Relaxed structures from a DFT study of an O vacancy near the interface of Si4O5N2 on Si(001)

They can include metastable forms and reference structures, such as a clean host or a free molecule. Learned potentials proposed many of the starting structures, and made any amorphous part.

A reaction's end (H7N22O53Si154, charge +1), relaxed in r2SCAN:
236
Lattice="11.5491 0 0 0 11.5491 0 -0.5436 -0.5228 28.8671" pbc="T T T"
O 10.947 7.403 0.175
O 0.431 11.381 0.286
O 3.319 11.352 0.296
Si 10.336 11.45 0.517
Si 9.339 3.912 0.637
O 5.169 6.069 0.582
Si 4.59 7.581 0.629
Si 4.961 11.302 0.63
Si 2.216 3.605 0.655
Si 5.244 3.343 0.876
Si 9.5 7.508 1.029
Si 2.294 7.623 1.016
Si 1.873 11.381 1.126
Si 9.581 1.823 1.817
O 5.608 8.13 1.774
Si 5.494 5.306 2.049
Si 1.796 5.561 2.021
Si 9.567 9.629 1.985
Si 5.502 1.493 2.145
Si 1.85 1.861 2.222
Si 9.39 5.582 2.27
Si 5.555 9.702 2.28
Si 1.832 9.451 2.381
Si 7.601 1.742 3.27
Si 11.369 1.876 3.415
Si 11.42 5.587 3.446
Si 7.397 5.651 3.44
Si 7.624 9.685 3.402
Si 3.655 5.586 3.502
Si 11.356 9.477 3.524
Si 3.703 1.746 3.63
Si 3.707 9.578 3.731
Si 7.5 3.673 4.734
Si 7.499 7.643 4.722
Si 11.371 -0.085 4.788
Si 7.588 -0.042 4.829
Si 11.363 7.52 4.824
Si 3.703 3.706 4.911
Si 11.383 3.718 4.861
Si 3.7 7.529 4.875
Si 3.646 -0.09 5.042
Si 9.409 7.541 6.142
Si 9.482 -0.102 6.195
Si 1.749 3.687 6.234
Si 5.644 3.678 6.213
Si 9.416 3.706 6.162
Si 1.738 7.541 6.19
Si 5.637 7.564 6.19
Si 5.656 11.432 6.219
Si 1.673 -0.113 6.25
Si 5.643 5.627 7.549
Si 9.413 5.63 7.539
Si 1.703 9.476 7.535
Si 9.439 9.481 7.512
Si 1.719 1.779 7.605
Si 5.618 1.768 7.588
Si 9.449 1.794 7.569
Si 1.739 5.629 7.574
Si 5.607 9.485 7.551
Si 3.67 1.736 8.911
Si 7.527 1.746 8.936
Si 3.689 5.622 8.908
Si 7.525 5.618 8.945
Si 11.347 5.62 8.921
Si 3.639 9.483 8.867
Si 7.528 9.478 8.905
Si 11.35 9.473 8.901
Si 11.358 1.766 8.952
Si 3.667 3.658 10.241
Si 3.644 7.58 10.247
Si -0.189 -0.178 10.305
Si 7.507 -0.176 10.313
Si -0.188 3.679 10.285
Si 7.505 3.664 10.267
Si -0.188 7.571 10.267
Si 7.515 7.567 10.274
Si 3.642 11.362 10.275
Si 5.543 -0.193 11.649
Si 1.758 3.626 11.619
Si 9.42 3.614 11.604
Si 5.572 3.652 11.608
Si 1.731 7.531 11.648
Si 5.564 7.631 11.602
Si 9.445 7.58 11.621
Si 1.746 -0.205 11.678
Si 9.438 -0.185 11.672
Si 9.456 5.581 12.828
Si 5.501 5.654 12.825
Si 1.735 5.548 12.944
Si 1.727 1.72 13.04
Si 5.528 1.724 12.994
Si 9.421 1.727 13.041
Si 1.777 9.428 13.076
Si 5.588 9.49 13.103
Si 9.424 9.463 13.067
Si 7.477 5.717 14.011
Si -0.234 5.38 14.224
Si 7.444 1.68 14.346
Si 3.665 5.625 14.296
Si -0.201 1.659 14.417
Si 3.646 1.764 14.426
Si -0.183 9.37 14.396
Si 3.685 9.415 14.523
Si 7.526 9.58 14.504
Si 7.294 3.802 15.261
Si -0.169 7.298 15.507
Si 7.46 7.484 15.553
Si 3.575 3.754 15.732
Si -0.21 -0.279 15.798
Si 3.703 -0.147 15.816
Si -0.292 3.55 15.814
Si 3.689 7.422 15.862
Si 7.573 -0.043 16.026
Si 9.029 3.756 16.725
Si 9.41 6.956 16.689
Si 5.589 4.38 16.774
Si 5.727 6.727 16.932
Si 1.639 6.815 16.911
Si 1.715 0.118 17.031
H 1.699 1.615 17.067
Si 1.665 4.308 17.053
Si 5.545 -0.089 17.313
Si 9.621 -0.067 17.426
N 9.238 5.32 17.393
O 8.264 2.658 17.762
O 1.337 7.773 18.224
O 5.324 10.069 18.226
O 6.014 3.893 18.324
N 9.647 7.551 18.302
O 9.328 10.173 18.342
N 5.613 1.282 18.454
O 1.935 3.639 18.543
O 6.212 6.857 18.504
O 10.198 1.006 18.567
Si 6.864 2.54 18.602
Si 9.641 5.952 18.909
Si 9.227 8.856 19.255
Si 1.803 -0.127 19.369
O 11.085 5.43 19.448
O 3.399 8.605 19.564
Si 4.395 9.89 19.567
N 3.514 -0.163 19.663
Si 1.795 8.301 19.67
Si 4.501 1.258 19.811
Si 7.067 6.988 19.873
N 7.674 8.616 19.932
N 1.011 1.411 19.967
Si 1.875 2.973 20.022
Si 10.841 1.212 20.057
O 7.369 2.302 20.118
N 8.459 5.892 20.129
N 1.146 9.902 20.055
O 10.236 8.875 20.546
N 3.444 2.478 20.58
O 1.355 7.038 20.676
O 7.525 -0.328 20.771
Si 0.421 5.657 20.792
O 5.366 9.681 20.847
O 10.128 2.401 20.91
O 10.615 -0.117 20.965
O 1.274 4.235 20.959
H 6.11 6.755 20.955
Si 6.98 9.713 21.027
Si -0.248 9.971 21.063
Si 7.027 1.155 21.232
N 5.343 1.127 21.366
Si 9.022 5.626 21.726
N 10.759 5.863 22.034
Si 3.882 1.641 22.093
H 2.882 0.569 22.241
O 8.663 4.13 22.245
Si 9.244 2.627 22.263
O 7.98 1.618 22.462
H 0.079 9.714 22.472
O 8.128 6.672 22.585
O 7.366 9.261 22.553
Si 7.281 7.833 23.307
O 5.694 7.444 23.37
O 4.024 2.171 23.646
O 10.194 2.393 23.561
H 1.417 4.86 23.715
Si 11.009 6.177 23.71
O 10.918 7.787 24.064
H 7.114 4.469 24.339
N 0.901 5.475 24.331
O 3.277 8.106 24.303
O 9.707 5.6 24.492
O 2.698 0.082 24.641
Si 4.767 7.539 24.683
Si 1.231 -0.375 24.911
O 0.146 0.737 24.893
N 7.894 7.815 24.916
Si 3.795 1.277 24.996
Si 10.435 1.812 25.028
N 0.933 9.571 25.097
N 7.169 5.011 25.191
Si 8.437 6.151 25.337
Si 10.916 8.813 25.311
O 4.655 6.068 25.389
O 9.866 10.028 25.381
O 5.109 0.49 25.456
Si 2.274 8.526 25.507
O 9.208 0.985 25.645
N 5.411 8.676 25.804
O 10.878 2.968 26.026
Si 1.384 5.611 25.984
Si 7.092 8.88 26.035
N 7.319 10.6 26.04
O 3.111 2.112 26.178
Si 5.798 5.202 26.195
O 1.818 7.159 26.199
Si 8.937 11.058 26.259
O 2.551 4.603 26.465
O 2.999 9.47 26.586
Si 6.029 -0.002 26.721
O 10.907 8.025 26.71
N 5.173 3.737 26.842
N 0.046 5.364 27.033
N 8.916 6.24 26.96
Si 3.474 3.426 27.1
Si 4.488 9.166 27.158
O 6.593 1.344 27.422
Si -0.371 3.742 27.413
O 6.338 6.11 27.435
Si 10.497 6.619 27.445
O 7.479 8.444 27.556
O 9.29 11.02 27.832
N 5.122 10.6 27.87
Si 6.152 2.82 27.995
Si 7.669 6.865 27.975
O 0.799 2.904 28.138
O 4.338 7.936 28.173
O 7.518 3.532 28.481
O 9.994 3.734 28.473
H 1.245 7.349 28.522
N 3.238 3.06 28.778

A reaction's end (H7N22O53Si154, charge +1), relaxed in r2SCAN:
236
Lattice="11.5491 0 0 0 11.5491 0 -0.5436 -0.5228 28.8671" pbc="T T T"
O 10.91 7.299 0.104
O 0.394 11.348 0.285
O 3.292 11.311 0.309
Si 9.304 3.805 0.486
Si 10.301 11.4 0.513
O 5.13 6.023 0.566
Si 4.554 7.535 0.632
Si 4.934 11.251 0.619
Si 2.196 3.566 0.696
Si 5.177 3.275 0.815
Si 9.48 7.444 0.982
Si 2.264 7.581 1.023
Si 1.84 11.347 1.119
Si 9.566 1.783 1.795
O 5.579 8.08 1.775
Si 5.476 5.237 2.01
Si 1.808 5.527 2.049
Si 9.562 9.565 1.965
Si 5.483 1.454 2.126
Si 1.844 1.817 2.245
Si 9.418 5.487 2.164
Si 5.544 9.658 2.266
Si 1.817 9.421 2.38
Si 7.587 1.716 3.252
Si 11.353 1.854 3.41
Si 11.408 5.549 3.426
Si 7.419 5.586 3.369
Si 7.62 9.642 3.384
Si 3.675 5.56 3.51
Si 11.344 9.448 3.522
Si 3.706 1.716 3.638
Si 3.701 9.557 3.727
Si 7.506 3.649 4.72
Si 7.514 7.59 4.684
Si 7.591 -0.072 4.811
Si 11.36 7.489 4.815
Si 11.366 11.444 4.786
Si 3.711 3.683 4.917
Si 11.382 3.697 4.861
Si 3.713 7.511 4.875
Si 3.655 11.435 5.051
Si 9.412 7.528 6.137
Si 9.481 -0.107 6.195
Si 1.755 3.683 6.236
Si 5.658 3.674 6.214
Si 9.418 3.7 6.163
Si 1.745 7.529 6.186
Si 5.66 7.549 6.179
Si 5.671 11.423 6.222
Si 1.678 11.432 6.252
Si 9.425 5.628 7.545
Si 1.718 9.472 7.536
Si 9.451 9.477 7.512
Si 1.736 1.781 7.613
Si 5.64 1.768 7.594
Si 9.461 1.794 7.573
Si 1.755 5.627 7.583
Si 5.66 5.627 7.557
Si 5.635 9.477 7.551
Si 3.692 1.759 8.924
Si 3.708 5.637 8.924
Si 11.363 5.635 8.931
Si 3.662 9.497 8.871
Si 7.549 9.493 8.918
Si 11.367 9.487 8.906
Si 7.547 1.764 8.952
Si 11.375 1.783 8.959
Si 7.543 5.633 8.96
Si -0.164 -0.156 10.315
Si 3.673 -0.164 10.286
Si 7.536 -0.154 10.329
Si -0.164 3.699 10.3
Si 3.697 3.682 10.271
Si 7.532 3.686 10.289
Si -0.163 7.592 10.28
Si 3.671 7.604 10.264
Si 7.544 7.588 10.292
Si 1.781 3.667 11.645
Si 5.609 3.692 11.646
Si 9.451 3.653 11.63
Si 9.477 7.617 11.642
Si 5.595 7.668 11.623
Si 1.776 -0.161 11.692
Si 5.576 -0.152 11.671
Si 9.47 -0.145 11.691
Si 1.756 7.574 11.668
Si 9.495 5.625 12.855
Si 5.553 5.706 12.866
Si 5.573 1.763 13.035
Si 1.769 5.598 12.973
Si 1.758 1.764 13.07
Si 9.457 1.769 13.07
Si 1.809 9.481 13.097
Si 5.627 9.536 13.124
Si 9.464 9.508 13.09
Si 7.535 5.786 14.062
Si -0.198 5.462 14.264
Si 3.705 5.683 14.324
Si 7.495 1.73 14.399
Si -0.145 9.451 14.43
Si -0.17 1.727 14.459
Si 3.681 1.824 14.457
Si 3.723 9.474 14.54
Si 7.571 9.637 14.529
Si 7.345 3.864 15.302
Si -0.107 7.388 15.548
Si 7.548 7.566 15.61
Si 3.744 -0.09 15.84
Si -0.243 3.635 15.848
Si 3.629 3.821 15.771
Si -0.184 -0.201 15.857
Si 3.743 7.488 15.884
Si 7.64 -0.006 16.083
Si 9.088 3.871 16.757
Si 5.646 4.455 16.82
Si 9.51 7.111 16.798
Si 5.788 6.814 16.951
Si 1.699 6.904 16.952
Si 1.759 0.171 17.064
H 1.755 1.669 17.128
Si 1.718 4.391 17.084
Si 5.599 -0.036 17.323
N 9.293 5.447 17.414
Si 9.686 -0.033 17.551
O 8.355 2.765 17.817
O 5.377 10.115 18.227
O 1.382 7.875 18.261
O 6.079 3.961 18.369
N 5.683 1.349 18.453
O 6.272 7.016 18.516
N 9.813 7.633 18.458
O 9.483 10.207 18.487
Si 6.939 2.607 18.625
O 1.985 3.718 18.574
O 10.223 1.024 18.738
Si 9.704 6 18.951
Si 1.863 -0.047 19.401
O 11.129 5.409 19.461
Si 9.413 8.93 19.465
N 3.579 -0.097 19.634
O 3.43 8.67 19.608
Si 4.446 9.943 19.567
Si 1.825 8.369 19.724
Si 4.561 1.327 19.798
Si 7.129 7.072 19.886
N 1.066 1.494 20.015
Si 1.94 3.051 20.049
O 7.431 2.322 20.14
N 8.467 5.922 20.11
N 7.824 8.66 20.054
Si 10.906 1.311 20.185
N 1.224 9.997 20.16
N 3.501 2.53 20.585
O 1.341 7.098 20.707
O 7.598 -0.296 20.832
Si 0.431 5.686 20.816
O 10.383 9.097 20.828
O 5.433 9.72 20.829
H 6.139 6.838 20.939
O 10.159 2.505 21.001
O 1.333 4.3 21.001
Si 7.035 9.752 21.089
Si 7.051 1.181 21.249
O 10.787 0.069 21.286
Si -0.013 10.154 21.342
N 5.377 1.153 21.362
Si 8.979 5.67 21.712
N 10.716 5.847 22.011
H 2.913 0.5 22.074
Si 3.883 1.607 22.073
O 8.529 4.197 22.217
Si 9.17 2.735 22.284
O 7.976 1.655 22.496
O 8.096 6.729 22.556
O 7.318 9.3 22.633
H 11.012 0.547 23.111
Si 7.214 7.836 23.321
O 5.627 7.442 23.352
O 3.904 2.036 23.646
O 10.051 2.588 23.639
H 1.444 5.057 23.617
Si 10.914 6.158 23.693
Si 1.04 10.716 23.861
O -0.19 0.489 24.039
O 10.705 7.765 23.964
H 7.005 4.424 24.29
N 0.815 5.471 24.293
O 3.196 8.078 24.295
O 2.362 -0.008 24.355
O 9.625 5.538 24.471
Si 4.685 7.513 24.667
Si 3.519 1.037 24.909
Si 10.414 1.721 24.923
N 7.805 7.754 24.927
N 0.838 9.445 24.978
N 7.072 4.951 25.149
O 4.569 6.027 25.345
Si 8.342 6.085 25.313
Si 10.846 8.729 25.263
O 4.836 0.225 25.392
O 9.78 9.929 25.409
Si 2.164 8.48 25.503
O 9.248 0.898 25.63
N 5.33 8.627 25.805
Si 1.321 5.539 25.944
O -0.328 2.616 25.956
Si 7.01 8.828 26.037
N 7.242 10.556 26.006
O 2.989 1.944 26.134
Si 5.696 5.147 26.155
O 1.799 7.067 26.207
Si 8.87 10.985 26.263
O 2.444 4.461 26.379
Si 5.882 -0.084 26.627
O 10.867 7.862 26.616
O 2.898 9.406 26.59
N 5.061 3.675 26.776
N -0.048 5.207 26.942
N 8.826 6.148 26.934
Si 3.373 3.286 27.015
Si 4.387 9.115 27.149
O 6.449 1.307 27.238
Si -0.381 3.557 27.311
O 6.259 6.044 27.397
Si 10.424 6.483 27.378
O 7.413 8.384 27.551
O 9.209 10.972 27.84
Si 6.041 2.748 27.91
N 5.056 10.541 27.855
Si 7.592 6.796 27.951
O 9.788 3.443 28.099
O 4.288 7.892 28.179
O 0.68 2.851 28.272
O 7.381 3.446 28.481
H 1.197 7.275 28.53
N 3.165 2.985 28.724

A reaction's end (H7N22O53Si154, charge +1), relaxed in HSE06:
236
Lattice="11.5491 0 0 0 11.5491 0 -0.5436 -0.5228 28.8671" pbc="T T T"
O 10.946 7.393 0.173
O 3.314 11.349 0.318
O 0.425 11.385 0.315
Si 10.333 11.45 0.542
Si 9.339 3.901 0.645
O 5.167 6.076 0.605
Si 4.954 11.3 0.641
Si 2.216 3.612 0.668
Si 4.588 7.585 0.657
Si 5.228 3.352 0.885
Si 9.505 7.506 1.028
Si 2.292 7.62 1.045
Si 1.87 11.382 1.145
Si 9.583 1.822 1.84
O 5.604 8.134 1.8
Si 1.801 5.558 2.046
Si 9.57 9.623 1.999
Si 5.489 5.31 2.066
Si 5.496 1.497 2.15
Si 1.853 1.865 2.235
Si 9.394 5.579 2.272
Si 5.551 9.705 2.297
Si 1.83 9.453 2.399
Si 7.597 1.741 3.278
Si 11.373 1.877 3.429
Si 7.4 5.648 3.448
Si 7.625 9.683 3.411
Si 3.655 5.588 3.522
Si 11.419 5.585 3.458
Si 11.354 9.475 3.54
Si 3.705 1.747 3.643
Si 3.705 9.58 3.747
Si 7.5 3.67 4.741
Si 7.501 7.641 4.728
Si 11.372 -0.084 4.797
Si 7.588 -0.043 4.836
Si 11.362 7.517 4.834
Si 3.705 3.706 4.924
Si 11.383 3.718 4.874
Si 3.7 7.531 4.888
Si 3.645 -0.087 5.055
Si 9.409 7.539 6.149
Si 9.482 -0.101 6.201
Si 1.75 3.687 6.243
Si 5.647 3.677 6.221
Si 9.414 3.704 6.169
Si 1.738 7.54 6.199
Si 5.639 7.563 6.196
Si 5.658 11.431 6.225
Si 1.672 -0.113 6.258
Si 9.413 5.629 7.543
Si 1.703 9.476 7.539
Si 9.44 9.48 7.515
Si 1.718 1.778 7.611
Si 5.62 1.766 7.593
Si 9.449 1.793 7.573
Si 1.74 5.628 7.58
Si 5.644 5.627 7.554
Si 5.609 9.485 7.555
Si 3.67 1.734 8.912
Si 7.528 1.743 8.94
Si 3.69 5.621 8.911
Si 7.526 5.617 8.948
Si 11.346 5.62 8.923
Si 3.639 9.482 8.868
Si 7.529 9.477 8.908
Si 11.35 9.473 8.903
Si 11.358 1.765 8.955
Si 3.667 3.656 10.239
Si 3.644 7.58 10.247
Si -0.189 -0.179 10.306
Si 7.508 -0.178 10.315
Si -0.188 3.679 10.284
Si 7.507 3.662 10.265
Si -0.188 7.571 10.267
Si 7.516 7.567 10.275
Si 3.642 11.36 10.275
Si 5.544 -0.197 11.648
Si 1.759 3.626 11.615
Si 5.573 3.647 11.602
Si 9.421 3.613 11.601
Si 1.73 7.531 11.646
Si 5.564 7.631 11.599
Si 9.446 7.581 11.619
Si 1.746 -0.206 11.677
Si 9.439 -0.187 11.672
Si 5.501 5.65 12.812
Si 9.459 5.581 12.82
Si 1.736 5.548 12.938
Si 1.728 1.72 13.035
Si 5.529 1.723 12.987
Si 9.421 1.727 13.035
Si 1.775 9.426 13.074
Si 5.588 9.488 13.1
Si 9.423 9.462 13.066
Si 7.476 5.715 13.995
Si -0.232 5.381 14.217
Si 7.444 1.679 14.337
Si 3.67 5.62 14.284
Si -0.201 1.661 14.409
Si 3.647 1.762 14.416
Si -0.184 9.369 14.393
Si 3.685 9.411 14.516
Si 7.524 9.579 14.501
Si 7.297 3.803 15.247
Si -0.169 7.294 15.504
Si 7.46 7.475 15.536
Si 3.576 3.752 15.718
Si -0.213 -0.274 15.788
Si 3.699 -0.148 15.804
Si -0.294 3.553 15.802
Si 3.697 7.412 15.846
Si 7.568 -0.04 16.018
Si 9.027 3.756 16.716
Si 9.405 6.943 16.678
Si 5.59 4.378 16.756
Si 5.733 6.721 16.921
Si 1.649 6.804 16.892
Si 1.713 0.136 17.013
H 1.698 1.634 17.027
Si 1.668 4.304 17.037
Si 5.535 -0.084 17.307
Si 9.615 -0.066 17.415
N 9.239 5.315 17.393
O 8.254 2.651 17.74
O 1.367 7.756 18.21
O 5.316 10.079 18.219
O 6.01 3.886 18.301
N 9.624 7.549 18.286
O 9.31 10.167 18.311
N 5.601 1.286 18.442
O 1.932 3.64 18.529
O 6.221 6.858 18.49
O 10.192 0.991 18.568
Si 6.858 2.536 18.584
Si 9.632 5.958 18.906
Si 9.216 8.86 19.235
Si 1.801 -0.118 19.349
O 11.074 5.447 19.451
O 3.404 8.613 19.562
Si 4.392 9.901 19.562
N 3.509 -0.155 19.65
Si 1.804 8.301 19.653
Si 4.494 1.266 19.799
N 1.008 1.415 19.948
Si 7.068 6.996 19.863
N 7.669 8.625 19.926
Si 1.87 2.98 20.008
N 1.15 9.903 20.021
Si 10.842 1.203 20.053
O 7.366 2.293 20.096
N 8.456 5.905 20.131
O 10.238 8.884 20.511
N 3.434 2.48 20.572
O 1.354 7.047 20.664
O 7.52 -0.327 20.787
Si 0.418 5.67 20.786
O 5.363 9.694 20.839
O 10.127 2.379 20.918
O 1.268 4.246 20.94
H 6.104 6.766 20.943
O 10.637 -0.124 20.962
Si 6.974 9.715 21.026
Si -0.237 9.96 21.036
Si 7.018 1.161 21.219
N 5.336 1.139 21.348
Si 9.024 5.634 21.726
N 10.76 5.882 22.033
Si 3.876 1.64 22.082
H 2.881 0.564 22.232
O 8.686 4.132 22.233
Si 9.24 2.622 22.263
H 0.097 9.678 22.438
O 7.96 1.637 22.451
O 7.351 9.248 22.547
O 8.115 6.664 22.588
Si 7.267 7.826 23.306
O 5.682 7.442 23.377
O 4.026 2.158 23.638
O 10.171 2.373 23.572
H 1.431 4.907 23.706
Si 11.004 6.19 23.711
O 10.91 7.797 24.07
N 0.889 5.481 24.335
O 3.275 8.096 24.319
H 7.112 4.468 24.35
O 9.7 5.613 24.487
O 2.688 0.089 24.641
Si 4.765 7.534 24.697
Si 1.229 -0.383 24.911
O 0.135 0.716 24.886
N 7.878 7.816 24.915
Si 3.796 1.274 24.991
Si 10.431 1.795 25.035
N 0.935 9.565 25.106
N 7.17 5.012 25.199
Si 8.431 6.158 25.334
Si 10.918 8.809 25.325
O 4.663 6.066 25.4
O 9.863 10.015 25.419
O 5.099 0.475 25.459
Si 2.272 8.515 25.521
O 9.214 0.971 25.669
N 5.404 8.672 25.819
O 10.894 2.944 26.029
Si 1.376 5.604 25.987
Si 7.085 8.878 26.041
N 7.314 10.597 26.058
O 3.127 2.117 26.173
Si 5.805 5.202 26.207
O 1.819 7.148 26.21
Si 8.933 11.05 26.288
O 2.543 4.595 26.459
O 2.995 9.458 26.598
Si 6.016 -0.008 26.729
O 10.922 8.01 26.714
N 5.173 3.743 26.855
N 0.038 5.35 27.033
N 8.918 6.247 26.954
Si 3.474 3.428 27.101
Si 4.482 9.16 27.174
O 6.564 1.342 27.428
Si -0.378 3.728 27.415
O 6.347 6.103 27.447
Si 10.498 6.61 27.446
O 7.478 8.44 27.557
N 5.112 10.596 27.882
O 9.279 11.017 27.861
Si 6.138 2.817 28.007
Si 7.676 6.865 27.973
O 0.786 2.909 28.165
O 4.334 7.944 28.203
O 7.503 3.507 28.513
O 9.972 3.712 28.454
H 1.246 7.329 28.548
N 3.23 3.069 28.78

A reaction's end (H7N22O53Si154, charge +1), relaxed in HSE06:
236
Lattice="11.5491 0 0 0 11.5491 0 -0.5436 -0.5228 28.8671" pbc="T T T"
O 10.918 7.308 0.133
O 0.379 11.341 0.303
O 3.271 11.293 0.309
Si 9.295 3.812 0.548
Si 10.289 11.407 0.528
O 5.107 6.031 0.575
Si 4.536 7.543 0.636
Si 4.912 11.248 0.614
Si 2.187 3.556 0.677
Si 5.165 3.285 0.828
Si 9.482 7.447 1
Si 2.252 7.576 1.056
Si 1.826 11.341 1.129
O 5.589 8.099 1.742
Si 9.563 1.781 1.825
Si 5.453 5.25 2.019
Si 9.552 9.57 1.98
Si 5.467 1.455 2.125
Si 1.794 5.511 2.054
Si 1.837 1.816 2.243
Si 9.389 5.5 2.204
Si 5.533 9.662 2.264
Si 1.803 9.421 2.399
Si 7.573 1.712 3.259
Si 11.353 1.851 3.424
Si 11.396 5.546 3.439
Si 7.39 5.598 3.393
Si 7.606 9.645 3.392
Si 3.654 5.557 3.518
Si 11.33 9.449 3.538
Si 3.696 1.712 3.64
Si 3.695 9.552 3.731
Si 7.492 3.647 4.725
Si 7.497 7.598 4.699
Si 7.58 -0.071 4.819
Si 11.351 7.486 4.824
Si 11.361 11.444 4.798
Si 3.704 3.679 4.92
Si 11.375 3.695 4.872
Si 3.7 7.508 4.881
Si 3.649 11.431 5.053
Si 9.401 7.527 6.142
Si 9.473 -0.107 6.199
Si 1.749 3.68 6.241
Si 5.648 3.67 6.22
Si 9.407 3.697 6.165
Si 1.735 7.528 6.192
Si 5.645 7.551 6.188
Si 5.662 11.422 6.228
Si 1.673 11.428 6.257
Si 9.417 5.625 7.546
Si 1.712 9.471 7.54
Si 9.444 9.476 7.514
Si 1.73 1.777 7.615
Si 5.632 1.765 7.599
Si 9.452 1.792 7.576
Si 1.749 5.625 7.585
Si 5.652 5.624 7.558
Si 5.624 9.478 7.556
Si 3.685 1.756 8.926
Si 3.702 5.634 8.923
Si 11.356 5.632 8.928
Si 3.654 9.496 8.874
Si 7.542 9.491 8.918
Si 11.359 9.486 8.906
Si 7.539 1.761 8.953
Si 11.368 1.78 8.959
Si 7.535 5.63 8.958
Si -0.169 -0.159 10.314
Si 3.667 -0.166 10.287
Si 7.53 -0.158 10.328
Si -0.169 3.697 10.297
Si 3.692 3.68 10.268
Si 7.527 3.684 10.287
Si -0.169 7.589 10.275
Si 3.666 7.6 10.26
Si 7.538 7.585 10.288
Si 9.447 3.65 11.625
Si 1.777 3.666 11.641
Si 5.604 3.688 11.641
Si 9.471 7.613 11.634
Si 5.589 7.666 11.615
Si 1.77 -0.165 11.689
Si 5.571 -0.156 11.669
Si 9.465 -0.149 11.688
Si 1.752 7.568 11.659
Si 9.494 5.623 12.847
Si 5.546 5.702 12.854
Si 5.571 1.761 13.029
Si 1.765 5.597 12.966
Si 1.755 1.762 13.063
Si 9.454 1.766 13.063
Si 1.81 9.472 13.086
Si 5.624 9.529 13.118
Si 9.459 9.502 13.081
Si 7.528 5.783 14.044
Si -0.201 5.459 14.258
Si 3.703 5.681 14.313
Si -0.172 1.724 14.449
Si 7.492 1.728 14.391
Si 3.679 1.819 14.447
Si -0.144 9.437 14.411
Si 3.72 9.465 14.532
Si 7.567 9.632 14.52
Si 7.343 3.867 15.288
Si -0.108 7.383 15.544
Si 7.545 7.554 15.593
Si -0.178 -0.217 15.826
Si 3.74 -0.097 15.827
Si -0.25 3.634 15.836
Si 3.624 3.819 15.752
Si 3.746 7.479 15.877
Si 7.634 -0.011 16.069
Si 9.082 3.875 16.749
Si 5.639 4.452 16.801
Si 9.502 7.1 16.785
Si 5.794 6.804 16.947
Si 1.701 6.897 16.945
Si 1.754 0.176 17.044
H 1.743 1.675 17.081
Si 1.715 4.389 17.064
Si 5.589 -0.038 17.316
N 9.303 5.444 17.417
Si 9.693 -0.034 17.507
O 8.327 2.768 17.785
O 5.37 10.12 18.225
O 6.057 3.95 18.346
O 1.398 7.848 18.269
N 5.668 1.349 18.432
N 9.788 7.643 18.438
O 6.293 7 18.507
O 9.499 10.235 18.487
O 10.25 1.086 18.61
Si 6.922 2.602 18.603
O 1.982 3.727 18.555
Si 9.709 6.014 18.949
Si 1.864 -0.039 19.385
Si 9.412 8.945 19.448
O 11.139 5.45 19.467
N 3.578 -0.092 19.626
O 3.429 8.678 19.608
Si 4.443 9.95 19.567
Si 1.828 8.373 19.724
Si 4.56 1.331 19.785
Si 7.147 7.074 19.879
N 1.068 1.502 19.975
Si 1.941 3.054 20.026
N 7.827 8.668 20.042
Si 10.896 1.33 20.088
O 7.419 2.309 20.11
N 8.483 5.925 20.117
N 1.23 10.003 20.146
N 3.501 2.536 20.564
O 1.35 7.112 20.726
O 7.575 -0.303 20.841
Si 0.448 5.697 20.818
O 10.398 9.074 20.804
O 5.429 9.712 20.826
O 10.159 2.507 20.929
H 6.16 6.846 20.938
O 1.344 4.308 20.981
O 10.696 0.043 21.063
Si 7.029 9.744 21.086
Si 7.052 1.186 21.236
N 5.374 1.165 21.344
Si -0.055 10.213 21.267
Si 8.997 5.633 21.712
N 10.735 5.837 22.023
H 2.894 0.532 22.058
Si 3.884 1.621 22.054
O 8.606 4.154 22.225
Si 9.238 2.675 22.273
O 7.988 1.656 22.467
O 8.122 6.686 22.575
O 7.318 9.261 22.622
Si 7.237 7.804 23.314
O 5.658 7.388 23.354
O 3.924 2.039 23.631
O 10.143 2.46 23.589
H 1.388 4.943 23.642
Si 10.901 6.09 23.707
H 0.834 8.739 23.828
Si 0.982 10.957 23.835
O 10.665 7.702 24.017
O 2.449 -0.059 24.324
N 0.826 5.464 24.302
O 3.239 7.992 24.269
H 7.073 4.342 24.367
O -0.038 0.455 24.502
O 9.621 5.485 24.49
Si 4.734 7.458 24.671
N 0.879 9.279 24.699
Si 3.554 1.031 24.887
Si 10.469 1.634 24.926
N 7.81 7.741 24.933
N 7.098 4.928 25.188
Si 8.355 6.07 25.328
Si 10.788 8.682 25.296
O 4.871 0.226 25.38
O 4.608 5.995 25.373
Si 2.239 8.398 25.475
O 9.815 9.923 25.47
O 9.205 0.896 25.616
N 5.324 8.608 25.805
O -0.479 2.689 25.978
Si 1.328 5.501 25.954
Si 7.007 8.816 26.045
N 7.246 10.535 26.023
O 3.024 1.928 26.12
Si 5.729 5.117 26.19
O 1.826 7.032 26.201
Si 8.867 11.009 26.277
O 2.459 4.433 26.365
O 2.869 9.406 26.532
Si 5.883 -0.099 26.629
O 10.941 7.881 26.664
N 5.079 3.653 26.799
N 8.864 6.189 26.938
Si 3.387 3.261 27.013
N -0.025 5.218 26.972
Si 4.363 9.111 27.136
O 6.433 1.276 27.276
Si -0.41 3.568 27.334
O 6.294 6.02 27.426
Si 10.458 6.489 27.414
O 7.399 8.374 27.558
N 5.024 10.53 27.841
Si 6.047 2.723 27.938
O 9.197 10.985 27.857
Si 7.617 6.798 27.961
O 0.686 2.839 28.244
O 9.828 3.551 28.235
O 4.216 7.893 28.162
O 7.401 3.395 28.497
H 1.205 7.27 28.555
N 3.165 2.977 28.72
